Relaxed structures from a DFT study of Os on W's site at the 1/2⟨111⟩ edge dislocation in W (Im-3m)

They can include metastable forms and reference structures, such as a clean host or a free molecule. Learned potentials proposed many of the starting structures, and made any amorphous part.

The defect in the dipole's cell (OsW608), relaxed in PBEsol with the first 428 atoms held:
609
Lattice="39.8148 0 0 0.4843 31.2347 -2.5757 0 0 7.7272" pbc="T T T"
W 0.711 15.689 -1.291
W 3.355 15.82 -1.294
W 16.659 15.759 -1.286
W 6.01 15.929 -1.294
W 14.012 15.882 -1.284
W 8.679 15.984 -1.291
W 11.351 15.967 -1.287
W 0.592 20.234 -1.29
W 3.272 20.339 -1.292
W 16.762 20.297 -1.286
W 5.967 20.417 -1.292
W 11.377 20.444 -1.288
W 14.076 20.389 -1.286
W 8.672 20.455 -1.29
W 0.388 24.712 -1.285
W 3.152 24.807 -1.289
W 16.925 24.777 -1.291
W 5.909 24.88 -1.291
W 8.663 24.918 -1.29
W 11.415 24.911 -1.289
W 14.168 24.861 -1.289
W 22.781 28.905 -1.29
W 19.92 29.047 -1.291
W 37.164 28.962 -1.287
W 40.011 29.091 -1.287
W 3.028 29.21 -1.289
W 17.08 29.177 -1.29
W 5.849 29.31 -1.29
W 14.257 29.289 -1.29
W 8.653 29.368 -1.291
W 11.45 29.361 -1.29
W 5.374 9.097 -0.057
W 7.901 9.272 -0.063
W 0.574 0.068 -0.001
W 17.627 0.074 -0.002
W 3.426 0.197 -0.001
W 14.772 0.211 -0.003
W 6.273 0.311 -0.003
W 11.928 0.324 0
W 9.102 0.365 -0.002
W 26.237 4.12 -0.001
W 29.012 4.095 0
W 31.789 4.123 0.001
W 23.455 4.192 0
W 34.573 4.195 0
W 20.657 4.295 0.002
W 37.372 4.295 -0.003
W 0.37 4.408 -0.006
W 17.84 4.415 0.005
W 3.21 4.536 -0.01
W 14.991 4.553 0.006
W 6.105 4.687 -0.01
W 12.079 4.715 -0.001
W 9.093 4.819 0
W 23.569 8.638 -0.002
W 26.292 8.576 -0.002
W 29.019 8.553 -0.001
W 31.748 8.574 0.001
W 34.474 8.634 0.002
W 20.855 8.729 0.001
W 37.193 8.722 -0.002
W 18.154 8.838 0.008
W 39.901 8.827 -0.008
W 2.76 8.949 -0.023
W 15.489 8.968 0.026
W 10.375 9.293 0.041
W 18.364 13.384 -0.001
W 39.701 13.363 0
W 2.523 13.502 -0.004
W 15.731 13.528 0.002
W 5.157 13.643 -0.005
W 7.801 13.742 -0.004
W 13.098 13.666 0.002
W 10.452 13.753 0
W 2.43 18.047 -0.005
W 5.097 18.148 -0.005
W 15.82 18.071 0.002
W 7.779 18.21 -0.003
W 10.468 18.217 0
W 13.151 18.166 0.002
W 2.308 22.552 -0.002
W 5.031 22.632 -0.004
W 15.933 22.578 -0.001
W 7.758 22.681 -0.003
W 10.486 22.687 -0.001
W 13.212 22.651 0
W 18.875 26.91 -0.005
W 39.164 26.873 0.003
W 2.158 26.983 0
W 16.072 27.02 -0.002
W 4.952 27.076 -0.002
W 7.733 27.134 -0.003
W 10.508 27.145 -0.002
W 13.285 27.104 -0.001
W 27.611 30.897 -0.001
W 30.434 30.887 0.001
W 24.773 30.992 0
W 33.269 30.965 0
W 21.919 31.124 0
W 36.119 31.087 -0.002
W 38.972 31.217 -0.001
W 12.895 9.13 0.063
W 7.845 6.914 1.249
W 25.276 1.925 1.288
W 28.078 1.872 1.288
W 30.875 1.887 1.288
W 22.458 2.027 1.288
W 33.685 1.962 1.288
W 36.509 2.071 1.286
W 19.623 2.152 1.289
W 39.346 2.193 1.285
W 2.385 2.325 1.284
W 16.77 2.29 1.288
W 13.895 2.44 1.286
W 5.261 2.468 1.286
W 8.141 2.579 1.282
W 11.014 2.568 1.288
W 28.098 6.325 1.287
W 30.85 6.332 1.288
W 22.591 6.436 1.289
W 25.346 6.362 1.287
W 33.605 6.383 1.288
W 19.829 6.534 1.292
W 36.365 6.465 1.286
W 17.058 6.646 1.3
W 39.13 6.564 1.281
W 2.091 6.674 1.271
W 4.908 6.789 1.259
W 14.248 6.765 1.31
W 11.331 6.902 1.325
W 36.219 10.936 1.29
W 20.054 11.022 1.287
W 38.894 11.047 1.287
W 17.401 11.149 1.293
W 1.731 11.175 1.279
W 4.355 11.326 1.27
W 14.775 11.3 1.302
W 6.958 11.479 1.267
W 9.565 11.543 1.288
W 12.173 11.461 1.306
W 1.592 15.734 1.284
W 17.539 15.714 1.289
W 14.896 15.844 1.292
W 4.239 15.86 1.281
W 12.24 15.945 1.29
W 6.899 15.955 1.283
W 9.57 15.986 1.287
W 1.483 20.271 1.284
W 17.653 20.261 1.288
W 4.169 20.369 1.283
W 6.868 20.435 1.285
W 12.278 20.431 1.289
W 14.973 20.361 1.29
W 9.574 20.457 1.287
W 1.309 24.746 1.289
W 17.845 24.745 1.283
W 4.072 24.835 1.286
W 15.086 24.836 1.286
W 6.828 24.898 1.285
W 9.58 24.921 1.286
W 12.332 24.899 1.287
W 35.253 28.87 1.289
W 20.871 29.001 1.285
W 38.115 29.006 1.289
W 1.141 29.131 1.288
W 18.025 29.135 1.285
W 3.97 29.246 1.286
W 6.786 29.336 1.285
W 12.383 29.343 1.285
W 15.196 29.255 1.286
W 9.586 29.374 1.285
W 3.644 8.994 2.544
W 6.228 9.16 2.504
W 8.746 9.3 2.54
W 18.579 0.028 2.575
W 1.525 0.112 2.575
W 4.377 0.238 2.574
W 15.724 0.166 2.573
W 7.218 0.338 2.571
W 12.874 0.291 2.574
W 10.042 0.362 2.574
W 27.163 4.106 2.575
W 29.937 4.099 2.576
W 32.716 4.143 2.576
W 24.384 4.164 2.575
W 35.505 4.226 2.575
W 21.591 4.258 2.577
W 38.308 4.331 2.572
W 1.313 4.449 2.568
W 18.781 4.373 2.579
W 15.946 4.505 2.583
W 4.167 4.583 2.566
W 7.089 4.737 2.574
W 13.058 4.661 2.581
W 10.076 4.81 2.566
W 24.476 8.614 2.573
W 27.2 8.563 2.574
W 29.928 8.555 2.576
W 32.656 8.59 2.577
W 21.758 8.696 2.575
W 35.381 8.661 2.577
W 19.052 8.8 2.581
W 38.098 8.755 2.572
W 0.982 8.865 2.564
W 16.375 8.921 2.593
W 13.754 9.07 2.625
W 11.222 9.255 2.642
W 19.244 13.339 2.574
W 37.936 13.276 2.577
W 0.766 13.408 2.574
W 16.608 13.479 2.577
W 3.401 13.55 2.571
W 13.976 13.623 2.578
W 6.037 13.683 2.571
W 11.336 13.732 2.577
W 8.685 13.758 2.573
W 0.66 17.966 2.572
W 16.705 18.033 2.577
W 3.317 18.084 2.57
W 14.043 18.138 2.578
W 5.99 18.174 2.571
W 8.675 18.219 2.573
W 11.364 18.205 2.576
W 0.498 22.487 2.577
W 16.838 22.548 2.574
W 3.215 22.581 2.572
W 14.12 22.63 2.576
W 5.939 22.653 2.572
W 8.667 22.688 2.573
W 11.395 22.68 2.575
W 19.814 26.871 2.57
W 40.102 26.911 2.577
W 3.09 27.016 2.574
W 17.005 26.986 2.572
W 5.88 27.1 2.573
W 8.658 27.144 2.573
W 11.433 27.137 2.574
W 14.212 27.08 2.574
W 28.553 30.881 2.576
W 31.377 30.904 2.578
W 25.72 30.953 2.575
W 34.218 31.004 2.575
W 22.871 31.078 2.576
W 37.07 31.13 2.574
W 20.015 31.216 2.575
W 3.022 6.712 3.841
W 5.87 6.835 3.829
W 5.223 11.382 3.842
W 7.826 11.514 3.846
W 26.212 1.9 3.864
W 29.01 1.869 3.864
W 31.81 1.906 3.864
W 23.399 1.989 3.863
W 34.625 1.996 3.863
W 20.57 2.109 3.864
W 37.454 2.111 3.861
W 0.48 2.236 3.86
W 17.724 2.243 3.864
W 3.342 2.372 3.86
W 14.856 2.39 3.862
W 6.223 2.512 3.862
W 11.973 2.532 3.86
W 9.099 2.584 3.859
W 26.263 6.345 3.862
W 29.015 6.322 3.863
W 31.768 6.345 3.864
W 23.51 6.408 3.863
W 34.524 6.407 3.863
W 20.75 6.499 3.866
W 37.286 6.497 3.86
W 0.238 6.599 3.854
W 17.984 6.607 3.872
W 15.193 6.724 3.884
W 8.96 6.919 3.85
W 12.319 6.864 3.899
W 20.943 10.983 3.861
W 37.113 10.971 3.865
W 18.283 11.105 3.866
W 39.78 11.088 3.86
W 2.609 11.222 3.852
W 15.648 11.246 3.874
W 13.041 11.413 3.883
W 10.437 11.53 3.874
W 39.646 15.643 3.862
W 18.419 15.668 3.863
W 2.473 15.778 3.858
W 15.778 15.802 3.867
W 5.124 15.897 3.857
W 13.127 15.916 3.867
W 7.788 15.974 3.86
W 10.46 15.981 3.864
W 2.377 20.306 3.859
W 15.868 20.331 3.865
W 5.068 20.395 3.859
W 7.77 20.447 3.861
W 13.178 20.412 3.865
W 10.476 20.453 3.863
W 18.767 24.71 3.857
W 39.28 24.678 3.868
W 2.231 24.778 3.863
W 16.005 24.808 3.861
W 4.99 24.859 3.861
W 7.746 24.911 3.861
W 10.498 24.919 3.862
W 13.25 24.882 3.862
W 36.209 28.917 3.865
W 21.824 28.954 3.861
W 39.063 29.049 3.864
W 18.971 29.092 3.86
W 2.086 29.171 3.863
W 16.137 29.217 3.861
W 4.91 29.28 3.861
W 13.319 29.319 3.861
W 7.72 29.356 3.861
W 10.518 29.371 3.861
W 16.676 0.12 5.149
W 5.325 0.277 5.149
W 13.822 0.253 5.149
W 8.161 0.356 5.148
W 36.438 4.259 5.149
W 39.246 4.369 5.146
W 2.259 4.491 5.142
W 5.133 4.634 5.141
W 11.078 4.768 5.137
W 25.384 8.593 5.149
W 39.001 8.79 5.146
W 1.873 8.905 5.135
W 4.513 9.043 5.108
W 7.064 9.223 5.073
W 20.125 13.295 5.148
W 1.645 13.455 5.149
W 4.278 13.598 5.146
W 6.918 13.717 5.147
W 1.544 18.008 5.147
W 4.206 18.118 5.146
W 6.884 18.195 5.147
W 17.742 22.515 5.148
W 4.122 22.608 5.147
W 6.848 22.669 5.148
W 20.755 26.829 5.144
W 17.939 26.949 5.147
W 6.806 27.119 5.148
W 9.583 27.148 5.149
W 15.141 27.052 5.149
W 39.438 0.025 5.15
W 2.475 0.155 5.151
W 10.984 0.347 5.151
W 25.311 4.14 5.151
W 28.088 4.098 5.151
W 30.863 4.108 5.152
W 22.524 4.224 5.152
W 33.644 4.167 5.151
W 19.72 4.334 5.154
W 16.896 4.459 5.158
W 14.028 4.606 5.156
W 8.095 4.783 5.159
W 28.11 8.556 5.15
W 30.838 8.562 5.152
W 33.565 8.611 5.153
W 22.663 8.666 5.15
W 36.287 8.69 5.151
W 19.952 8.763 5.154
W 17.263 8.878 5.163
W 14.616 9.017 5.187
W 12.057 9.2 5.225
W 9.556 9.3 5.156
W 38.819 13.319 5.152
W 17.486 13.431 5.151
W 14.854 13.577 5.154
W 12.218 13.703 5.154
W 9.568 13.762 5.15
W 17.589 17.992 5.153
W 14.932 18.106 5.154
W 9.572 18.221 5.15
W 12.259 18.189 5.153
W 1.403 22.52 5.151
W 15.027 22.606 5.151
W 9.577 22.69 5.15
W 12.304 22.668 5.151
W 38.225 26.834 5.155
W 1.223 26.947 5.152
W 4.022 27.047 5.15
W 12.358 27.123 5.15
W 26.667 30.92 5.15
W 29.493 30.878 5.151
W 32.322 30.931 5.152
W 23.822 31.034 5.152
W 35.168 31.045 5.15
W 20.968 31.17 5.151
W 38.021 31.173 5.15
W 27.145 1.883 6.44
W 29.943 1.875 6.44
W 32.746 1.932 6.439
W 24.338 1.955 6.439
W 35.567 2.032 6.438
W 21.515 2.067 6.44
W 18.675 2.197 6.44
W 38.399 2.151 6.436
W 1.431 2.28 6.436
W 15.814 2.339 6.439
W 4.301 2.42 6.437
W 12.933 2.49 6.436
W 7.182 2.55 6.436
W 10.057 2.582 6.439
W 27.181 6.332 6.438
W 29.933 6.325 6.439
W 24.428 6.383 6.439
W 32.686 6.362 6.44
W 35.444 6.435 6.438
W 21.671 6.467 6.441
W 38.208 6.53 6.435
W 1.163 6.636 6.426
W 18.907 6.569 6.446
W 3.961 6.749 6.413
W 6.849 6.882 6.393
W 21.835 10.947 6.436
W 38.005 11.008 6.439
W 0.849 11.131 6.433
W 19.167 11.063 6.44
W 16.523 11.196 6.447
W 3.483 11.273 6.424
W 6.089 11.435 6.417
W 8.694 11.537 6.429
W 16.128 6.685 6.456
W 13.293 6.811 6.466
W 10.273 6.922 6.451
W 13.906 11.357 6.457
W 11.304 11.501 6.455
W 19.299 15.623 -1.289
W 27.307 19.746 -1.337
W 29.908 19.706 -1.272
W 32.508 19.799 -1.26
W 24.699 19.892 -1.312
W 35.117 19.966 -1.271
W 22.079 20.05 -1.3
W 37.75 20.11 -1.282
W 19.433 20.182 -1.291
W 28.294 24.329 -1.306
W 25.298 24.434 -1.316
W 34.628 24.491 -1.264
W 22.468 24.559 -1.307
W 37.431 24.606 -1.276
W 19.69 24.674 -1.296
W 28.536 28.66 -1.29
W 31.41 28.688 -1.286
W 25.659 28.757 -1.288
W 34.29 28.818 -1.287
W 31.721 24.349 -1.247
W 26.558 22.048 -0.08
W 29.024 13.021 -0.001
W 31.711 13.049 0.002
W 23.666 13.141 -0.004
W 26.338 13.059 -0.004
W 34.389 13.125 0.002
W 37.052 13.234 0.003
W 21.008 13.254 -0.004
W 26.386 17.549 -0.007
W 29.03 17.488 -0.001
W 31.677 17.527 0.006
W 34.319 17.64 0.006
W 23.748 17.672 -0.008
W 21.115 17.815 -0.003
W 36.952 17.785 0.002
W 18.473 17.949 0.001
W 39.593 17.922 -0.002
W 29.063 21.937 -0.018
W 23.991 22.23 -0.041
W 34.09 22.193 0.048
W 36.725 22.336 0.017
W 21.339 22.366 -0.015
W 18.646 22.48 -0.005
W 39.411 22.452 0.004
W 27.5 26.487 0.009
W 30.484 26.451 -0.009
W 24.565 26.639 -0.007
W 33.451 26.598 0.007
W 36.332 26.75 0.007
W 21.699 26.785 -0.009
W 31.547 22.004 0.079
W 25.418 10.833 1.284
W 28.12 10.792 1.286
W 30.826 10.796 1.288
W 33.527 10.848 1.29
W 22.729 10.915 1.284
W 25.475 15.336 1.285
W 28.138 15.267 1.287
W 30.811 15.264 1.286
W 33.473 15.345 1.293
W 22.821 15.446 1.281
W 36.124 15.462 1.292
W 20.179 15.577 1.285
W 38.766 15.598 1.288
W 28.169 19.722 1.265
W 30.77 19.723 1.331
W 25.569 19.835 1.258
W 33.38 19.851 1.313
W 22.955 20.002 1.272
W 35.992 20.017 1.301
W 20.316 20.14 1.282
W 38.632 20.153 1.291
W 29.502 24.333 1.285
W 26.277 24.383 1.254
W 32.71 24.396 1.321
W 23.402 24.519 1.264
W 35.568 24.531 1.308
W 20.613 24.637 1.277
W 38.356 24.643 1.296
W 26.619 28.715 1.289
W 29.493 28.658 1.289
W 32.368 28.726 1.287
W 23.737 28.855 1.286
W 27.393 21.982 2.505
W 24.857 22.18 2.521
W 27.232 13.04 2.572
W 29.92 13.025 2.576
W 24.555 13.109 2.571
W 32.607 13.067 2.578
W 21.892 13.213 2.572
W 35.279 13.158 2.579
W 27.274 17.529 2.577
W 29.917 17.477 2.573
W 24.627 17.628 2.569
W 32.56 17.559 2.585
W 35.198 17.688 2.58
W 21.992 17.768 2.571
W 37.832 17.832 2.577
W 19.355 17.906 2.575
W 29.879 21.946 2.599
W 34.96 22.245 2.61
W 22.227 22.324 2.555
W 19.547 22.444 2.568
W 37.617 22.377 2.587
W 28.504 26.445 2.587
W 31.489 26.492 2.57
W 25.532 26.586 2.569
W 22.648 26.739 2.566
W 34.42 26.654 2.582
W 37.28 26.793 2.582
W 32.384 22.065 2.655
W 26.427 19.79 3.834
W 23.826 19.95 3.843
W 27.259 24.337 3.826
W 24.346 24.479 3.838
W 21.538 24.598 3.849
W 26.318 10.815 3.86
W 29.021 10.787 3.862
W 31.727 10.809 3.865
W 23.623 10.883 3.859
W 34.426 10.873 3.866
W 26.359 15.304 3.859
W 29.027 15.261 3.862
W 31.696 15.289 3.866
W 23.703 15.404 3.857
W 34.358 15.38 3.869
W 21.059 15.532 3.86
W 37.005 15.507 3.866
Os 29.039 19.685 3.857
W 31.65 19.759 3.89
W 34.249 19.912 3.886
W 21.2 20.096 3.855
W 36.868 20.065 3.872
W 18.544 20.222 3.862
W 39.519 20.194 3.864
W 30.716 24.314 3.882
W 33.678 24.447 3.891
W 36.502 24.569 3.88
W 27.577 28.68 3.863
W 30.452 28.663 3.867
W 24.697 28.806 3.863
W 33.329 28.769 3.864
W 28.128 13.029 5.149
W 25.445 13.08 5.147
W 22.778 13.175 5.147
W 30.789 17.511 5.149
W 25.505 17.585 5.14
W 22.869 17.72 5.146
W 20.234 17.861 5.15
W 28.227 21.955 5.102
W 25.713 22.117 5.081
W 23.112 22.279 5.122
W 20.444 22.406 5.141
W 29.495 26.423 5.15
W 26.507 26.533 5.148
W 23.602 26.692 5.143
W 30.816 13.033 5.152
W 33.498 13.095 5.155
W 36.166 13.194 5.155
W 28.144 17.485 5.153
W 33.439 17.598 5.156
W 36.075 17.737 5.156
W 38.711 17.878 5.151
W 30.704 21.946 5.206
W 33.227 22.14 5.215
W 35.838 22.292 5.175
W 38.511 22.415 5.159
W 32.477 26.545 5.156
W 35.379 26.703 5.159
W 27.218 10.799 6.437
W 29.923 10.79 6.439
W 32.628 10.826 6.441
W 24.52 10.857 6.435
W 35.323 10.904 6.442
W 27.244 15.275 6.439
W 29.916 15.262 6.439
W 32.583 15.317 6.44
W 24.586 15.367 6.433
W 35.241 15.421 6.444
W 21.939 15.488 6.434
W 37.886 15.552 6.441
